Relaxed crystal structures

CuGa2AsSe2 (I-4m2), relaxed in r2SCAN+rVV10:
{"group": "I-4m2", "cell": {"a": 3.947, "c": 16.844}, "sites": [["Cu", "2a", 0, 0, 0], ["Ga", "4e", 0, 0, 0.3339], ["As", "2c", 0, 0.5, 0.25], ["Se", "4f", 0, 0.5, 0.58]]}

ZrAsSe (C2/m), relaxed in r2SCAN+rVV10:
{"group": "C2/m", "cell": {"a": 9.697, "b": 3.564, "c": 8.067, "beta": 119.31}, "sites": [["Zr", "4i", 0.1628, 0, 0.1978], ["As", "4i", 0.1352, 0, 0.5237], ["Se", "4i", 0.4127, 0, 0.1109]]}
